Relaxed surfaces of GaCuO2 (Pna21)

Miller indices refer to the conventional cell with roughly a = 5.5 Å, b = 6.6 Å, c = 5.3 Å. A slab's termination, or an adsorbate's site, needn't be the most stable one. Unless it was free, the lattice is the bulk crystal's, which may come from another functional.

A (110) slab (12 Cu, 12 Ga and 24 O atoms), relaxed in r2SCAN+rVV10+U with the first 16 atoms held:
48
Lattice="5.3021 0 0 0 8.4913 0 0 0 26.0664" pbc="T T F"
Cu 0.022 0.94 11.231
O 2.102 1.057 11.296
O 4.754 7.461 11.753
Cu 2.673 7.578 11.818
Cu 0.022 3.787 12.374
O 2.102 3.828 12.502
Ga 2.613 2.064 12.752
O 4.446 2.017 12.943
O 1.795 6.669 13.44
Ga 5.264 6.866 13.431
Ga 2.613 5.055 13.778
O 4.446 5.252 13.77
O 1.795 1.412 14.266
Ga 5.264 1.365 14.458
O 4.754 8.093 14.708
Cu 2.673 8.133 14.835
O 2.035 6.175 7.095
Cu 0.372 5.424 7.33
O 4.413 4.14 7.711
Cu 2.507 4.47 7.855
O 2.046 0.441 8.337
Ga 2.582 7.188 8.504
Cu 0.123 0.349 8.679
O 4.408 7.121 8.785
Ga 5.18 3.482 9.223
O 1.739 3.265 9.256
Ga 2.566 1.646 9.579
O 4.394 1.867 9.646
O 1.79 6.542 10.114
Ga 5.249 6.44 10.273
O 4.753 4.677 10.607
Cu 2.666 4.799 10.657
Cu 5.299 4.17 15.25
O 2.111 4.378 15.453
Cu 2.709 2.379 15.889
O 4.845 2.295 16.033
O 1.924 7.152 16.58
Cu 5.22 7.41 16.661
Ga 2.57 5.464 16.886
O 4.397 5.52 17.045
Ga 2.56 0.247 17.276
Ga 5.089 1.603 17.807
O 4.202 0.031 18.005
Ga 0.009 4.518 18.199
O 1.49 1.26 18.355
Cu 2.578 2.85 18.43
O 1.761 4.764 18.39
O 4.516 3.055 18.824

A (010) slab (8 Cu, 8 Ga and 16 O atoms), relaxed in r2SCAN+rVV10+U:
32
Lattice="5.3021 0 0 0 5.3747 0 0 0 25.9062" pbc="T T F"
O 2.054 3.03 6.97
Cu 0.317 3.661 7.127
O 4.387 5.077 7.382
Ga 2.693 4.551 7.675
O 1.791 0.414 8.705
Ga 5.244 0.496 8.827
Cu 2.571 2.383 8.818
O 4.653 2.206 9.015
O 4.742 4.89 10.344
Cu 2.679 4.817 10.384
Ga 5.219 3.11 10.508
O 1.753 2.939 10.685
O 4.411 2.354 11.984
Ga 2.584 2.173 12.142
Cu 0.007 0.34 12.208
O 2.09 0.4 12.226
Cu 0.007 3.027 13.698
O 2.09 3.087 13.68
Ga 2.584 4.86 13.764
O 4.411 5.042 13.922
O 1.753 0.251 15.221
Ga 5.219 0.423 15.398
Cu 2.679 2.13 15.522
O 4.742 2.202 15.562
O 4.653 4.893 16.891
Ga 5.244 3.183 17.079
Cu 2.571 5.071 17.088
O 1.791 3.101 17.201
Ga 2.693 1.863 18.231
O 4.387 2.39 18.525
Cu 0.317 0.974 18.779
O 2.054 0.343 18.937

A (100) slab (8 Cu, 8 Ga and 16 O atoms), relaxed in r2SCAN+rVV10+U:
32
Lattice="5.3021 0 0 0 6.5739 0 0 0 23.1687" pbc="T T F"
O 4.483 5.691 6.967
O 4.455 2.573 7.188
O 1.693 4.066 7.431
Cu 2.605 5.861 7.392
Ga 2.728 2.629 7.508
Cu 0.302 0.452 7.596
Ga 5.176 4.194 7.695
O 1.992 1.141 8.216
O 4.784 4.218 9.577
O 4.474 0.671 9.941
Ga 2.652 0.767 9.934
Cu 2.79 4.037 10.051
Cu 5.299 2.455 10.493
Ga 5.294 5.717 10.53
O 1.842 5.806 10.526
O 2.101 2.278 10.858
O 4.752 5.565 12.311
Ga 2.643 2.43 12.638
O 4.493 2.519 12.642
Cu 2.648 5.742 12.675
Cu 0.139 0.75 13.118
O 1.823 3.958 13.227
Ga 0.001 4.054 13.235
O 2.133 0.931 13.591
O 4.643 4.427 14.953
Ga 2.525 0.907 15.474
Cu 2.953 3.739 15.573
O 4.344 0.779 15.737
Ga 0.076 5.916 15.66
Cu 5.256 2.574 15.777
O 1.804 5.86 15.981
O 1.831 2.404 16.201

A (320) slab (28 Cu, 28 Ga and 56 O atoms), relaxed in r2SCAN+rVV10+U with the first 48 atoms held:
112
Lattice="5.3021 0 0 0 22.4609 0 0 0 26.8798" pbc="T T F"
O 1.795 10.497 11.635
Cu 0.022 4.823 11.711
O 4.754 8.636 11.734
O 2.102 4.926 11.796
Ga 5.264 10.415 11.815
Ga 2.613 14.167 11.831
O 1.795 15.815 11.797
Ga 5.264 16.011 11.825
Ga 2.613 19.763 11.841
Cu 0.022 21.526 11.789
O 4.754 2.79 11.859
Cu 2.673 2.893 11.944
Cu 2.673 8.651 11.867
O 4.446 14.362 11.859
O 2.102 21.542 11.922
O 4.446 19.681 12.02
O 1.795 18.841 13.208
Cu 0.022 13.168 13.284
O 4.754 16.98 13.307
Ga 2.613 0.05 13.404
O 4.446 0.246 13.432
O 1.795 1.699 13.37
Ga 5.264 1.894 13.398
Ga 2.613 5.646 13.414
Cu 0.022 7.41 13.362
O 4.754 11.135 13.432
O 2.102 13.271 13.369
Cu 2.673 16.996 13.44
Ga 5.264 18.759 13.388
O 2.102 7.425 13.495
Cu 2.673 11.238 13.518
O 4.446 5.564 13.593
O 1.795 4.725 14.782
O 4.754 2.864 14.88
O 1.795 10.043 14.943
Cu 0.022 15.754 14.935
Cu 0.022 21.512 14.857
O 2.102 21.615 14.942
Cu 2.673 2.879 15.013
Ga 5.264 4.643 14.961
Ga 2.613 8.395 14.977
O 4.446 8.59 15.005
Ga 5.264 10.239 14.971
Ga 2.613 13.991 14.987
O 4.754 19.479 15.006
O 2.102 15.77 15.068
Cu 2.673 19.582 15.091
O 4.446 13.908 15.166
O 1.592 18.85 7.308
O 4.041 17.089 7.421
Ga 2.277 17.229 7.542
Cu 4.936 18.889 7.703
O 1.234 15.835 7.881
O 3.977 20.563 7.964
Ga 2.311 20.062 8.505
Ga 4.847 15.921 8.621
O 1.416 21.645 8.615
O 4.428 2.861 8.848
O 2.086 4.789 8.803
O 4.22 14.239 8.755
Cu 2.371 14.627 8.817
Cu 0.142 4.57 9.027
Ga 2.686 3.128 9.104
Ga 5.07 21.252 9.259
Cu 0.187 13.397 9.838
Cu 2.514 0.01 10.047
O 1.735 1.979 10.086
O 4.444 6.014 10.064
Ga 2.622 5.858 10.22
O 1.852 7.501 10.209
O 4.783 16.906 10.249
Cu 5.278 18.937 10.215
O 2.16 19.072 10.15
O 4.504 0.257 10.258
Ga 5.206 1.941 10.26
O 4.53 11.29 10.375
O 2.008 13.128 10.406
Ga 2.804 11.538 10.589
Cu 2.694 17.128 10.561
Ga 0.193 7.282 10.832
Cu 0.165 7.255 16.208
Cu 2.827 11.439 16.232
Cu 0.135 1.477 16.35
O 1.732 13.04 16.296
O 4.725 11.168 16.425
O 4.528 5.34 16.529
O 2.056 7.591 16.488
O 1.755 18.373 16.488
Ga 5.221 12.935 16.605
Ga 2.548 16.703 16.63
O 4.407 16.934 16.622
Ga 5.227 18.583 16.585
Ga 2.597 22.373 16.59
O 2.141 1.732 16.662
O 4.442 22.28 16.727
Cu 2.201 5.843 17.05
Cu 2.756 19.72 17.692
Cu 5.211 15.477 17.783
Ga 5.148 4.296 17.855
O 1.742 21.444 17.932
O 1.623 4.3 18.046
O 1.801 15.804 18.02
O 4.687 19.575 17.997
Cu 3.068 14.481 18.148
O 4.704 13.65 18.193
Ga 5.214 21.315 18.194
Ga 2.417 2.645 18.299
O 4.196 3.053 18.672
Cu 5.025 1.398 19.447
O 1.634 1.674 19.6
Cu 2.902 0.319 19.654
O 4.582 22.013 19.741
